Relaxed surfaces of Bi3TaO7 (C2221)

Miller indices refer to the conventional cell with roughly a = 8.0 Å, b = 11.0 Å, c = 7.7 Å. A slab's termination, or an adsorbate's site, needn't be the most stable one. Unless it was free, the lattice is the bulk crystal's, which may come from another functional.

A (010) slab (12 Bi, 28 O and 4 Ta atoms), relaxed in r2SCAN with the first 18 atoms held:
44
Lattice="7.6083 0 0 0 7.8743 0 0 0 28.3375" pbc="T T F"
O 1.902 0 12.012
O 4.099 1.597 12.687
O 7.313 6.277 12.687
O 7.214 1.268 12.856
O 1.902 3.937 12.916
O 5.706 3.937 12.932
O 4.198 6.607 12.856
Bi 1.847 1.88 14.11
Bi 1.958 5.994 14.11
Bi 5.651 2.057 14.227
Bi 5.762 5.817 14.227
O 1.902 0 15.405
O 5.706 0 15.422
O 3.41 2.669 15.481
O 0.394 5.205 15.481
O 0.295 2.34 15.65
O 3.509 5.534 15.65
O 5.706 3.937 16.325
O 1.902 0 7.977
Bi 1.873 1.915 8.743
Bi 1.932 5.959 8.743
O 0.366 1.392 10.08
O 3.438 6.482 10.08
O 3.398 1.593 10.2
O 1.902 3.937 10.167
O 0.406 6.281 10.2
O 5.706 0 10.954
Ta 7.581 0.085 11.402
Ta 3.832 7.789 11.402
Bi 3.673 3.476 11.45
Bi 0.131 4.398 11.45
Bi 7.477 0.461 16.887
Ta 3.776 3.852 16.935
Ta 0.028 4.022 16.935
Bi 3.935 7.413 16.887
O 1.902 3.937 17.383
O 7.202 2.344 18.138
O 4.211 5.53 18.138
O 5.706 0 18.171
O 4.17 2.545 18.257
O 7.242 5.33 18.257
Bi 5.677 2.022 19.594
Bi 5.736 5.852 19.594
O 5.706 3.937 20.36

A (001) slab (12 Bi, 28 O and 4 Ta atoms), relaxed in r2SCAN with the first 17 atoms held:
44
Lattice="6.736 0 0 -2.1336 6.3892 0 0 0 28.6643" pbc="T T F"
O 0.353 2.63 11.354
Bi 0.218 0.303 11.648
Ta 2.325 3.228 11.648
O 2.383 1.168 11.943
O 4.195 3.393 12.043
Bi 1.23 6.283 13.495
O 5.535 0.865 13.551
Bi -0.968 3.232 13.606
O 1.834 3.532 13.551
O -0.919 5.515 13.551
O 2.713 1.336 15.058
O 4.25 3.759 15.158
Ta 2.277 3.162 15.453
Bi 4.384 6.086 15.453
O 2.219 5.222 15.747
O 0.408 2.996 15.847
Bi 3.372 0.106 17.299
O 2.622 1.44 7.382
O 4.334 3.801 7.708
Bi 4.396 6.031 7.807
O 2.324 5.249 7.876
Ta 2.47 3.138 8.044
O 0.589 3.277 8.285
Bi 3.399 0.07 9.303
O 5.488 0.9 9.337
O -1.137 5.637 9.546
Bi 5.658 3.198 9.583
O 2.912 2.679 9.792
O 1.919 4.984 11.073
O -0.726 5.396 17.077
O 5.585 0.868 17.251
Bi 5.583 3.165 17.339
O 2.656 2.96 17.424
O 1.964 5.208 19.008
O 0.259 2.734 19.095
Bi 0.228 0.208 19.251
Ta 2.381 3.177 19.387
O 2.402 1.244 19.684
O 4.201 3.452 19.752
O 5.572 0.837 20.703
O -0.655 5.294 20.654
Bi 1.404 6.036 20.936
Bi -0.73 3.163 21.01
O 1.654 3.709 21.113

A (110) slab (12 Bi, 28 O and 4 Ta atoms), relaxed in r2SCAN:
44
Lattice="6.736 0 0 0 7.6083 0 0 0 27.8903" pbc="T T F"
Bi 5.548 1.924 7.701
Bi 2.177 3.942 7.99
O 0.998 5.561 8.309
O 0.723 2.382 8.356
O 4.542 3.352 8.791
O 5.115 0.433 9.028
O 2.442 4.068 10.132
Bi 0.87 5.723 10.484
O 4.843 5.659 10.47
O 2.506 7.226 10.45
Ta 4.476 3.772 10.798
Ta 4.361 7.56 10.755
Bi 1.172 1.807 10.877
O 3.903 1.856 11.12
O 6.305 3.382 11.115
O 6.371 0.273 11.391
O 3.885 4.13 12.594
O 4.304 7.235 12.743
O 1.272 1.719 13.04
O 1.217 5.982 12.99
Bi 6.625 7.558 13.59
Bi 3.459 1.944 13.882
Bi 3.277 5.749 14.008
Bi 0.111 3.754 14.3
O 5.52 2.178 14.9
O 5.464 5.523 14.85
O 2.432 3.431 15.147
O 2.851 0.326 15.296
O 0.365 4.077 16.499
O 2.833 5.66 16.77
O 0.431 7.187 16.775
Bi 5.565 5.611 17.013
Ta 2.375 3.755 17.136
Ta 2.26 7.576 17.092
O 1.893 1.855 17.42
Bi 5.866 1.919 17.406
O 4.23 3.422 17.44
O 4.294 0.264 17.758
O 1.621 4.237 18.862
O 2.195 7.156 19.1
O 6.013 6.186 19.534
O 5.738 1.756 19.581
Bi 4.559 0.137 19.9
Bi 1.188 5.728 20.19

A (011) slab (24 Bi, 56 O and 8 Ta atoms), relaxed in r2SCAN with the first 38 atoms held:
88
Lattice="7.8743 0 0 0 13.3183 0 0 0 26.7306" pbc="T T F"
O 3.937 2.171 11.098
O 0 8.844 11.088
O 1.597 5.681 11.331
O 6.607 5.877 11.316
Bi 2.057 7.832 11.725
Bi 5.817 1.077 11.792
Bi 3.563 4.486 11.804
Ta 7.834 4.486 11.804
Bi 5.817 7.895 11.816
Bi 0.374 11.145 11.804
Ta 3.978 11.145 11.804
Bi 2.057 1.14 11.883
O 6.607 3.095 12.292
O 1.597 3.291 12.277
O 0 0.128 12.52
O 3.937 6.801 12.51
O 2.34 10.287 12.761
O 5.205 10.205 12.939
O 3.937 12.705 13.036
O 0 5.099 13.695
O 1.268 7.6 13.792
O 6.277 7.518 13.97
O 3.937 4.358 14.211
O 0 11.003 14.22
O 2.669 1.391 14.439
O 5.534 1.195 14.454
Bi 5.994 3.346 14.848
Ta 3.896 0 14.926
Bi 7.501 0 14.926
Bi 1.88 3.409 14.939
Ta 0.041 6.659 14.926
Bi 4.311 6.659 14.926
Bi 1.88 9.909 14.914
Bi 5.994 9.973 15.005
O 2.669 11.927 15.414
O 5.534 12.123 15.399
O 0 2.315 15.633
O 3.937 8.96 15.642
O 7.798 0.707 7.518
O 1.38 3.312 7.733
Bi 2.317 5.362 7.901
O 6.281 3.258 7.96
O 5.697 10.087 7.995
O 3.23 7.623 8.305
O 2.955 10.501 8.267
O 0.472 6.258 8.422
O 3.925 0.11 8.479
Ta 0.067 2.225 8.529
Bi 6.008 12.421 8.572
Bi 2.016 12.448 8.663
Bi 4.319 2.303 8.838
Ta 4.147 9.134 8.772
Bi 7.559 9.091 8.836
Bi 6.512 5.362 8.918
O 5.81 7.94 9.349
O 3.568 4.621 9.466
O 7.772 11.218 9.47
O 6.222 1.284 9.658
O 1.248 1.333 9.854
O 7.722 3.881 9.97
O 3.911 9.459 10.65
O 5.229 11.951 10.625
O 2.345 11.974 10.802
O 6.283 5.83 15.929
O 1.292 5.853 16.105
O 7.849 8.346 16.081
O 3.784 0.605 16.76
O 5.185 3.154 16.877
O 2.285 3.202 17.073
O 3.835 6.586 17.26
O 7.506 13.184 17.265
O 1.873 9.864 17.381
Bi 2.575 12.442 17.813
Bi 0.382 2.183 17.893
Bi 3.622 8.714 17.894
Ta 0.21 8.67 17.959
Bi 5.953 5.356 18.068
Ta 4.004 2.261 18.201
Bi 2.07 5.384 18.159
O 7.863 4.376 18.251
O 4.409 11.546 18.309
O 7.167 10.181 18.426
O 6.893 7.304 18.464
O 1.76 7.718 18.735
O 2.344 1.228 18.771
Bi 6.254 12.443 18.829
O 5.317 1.174 18.998
O 3.861 3.779 19.213
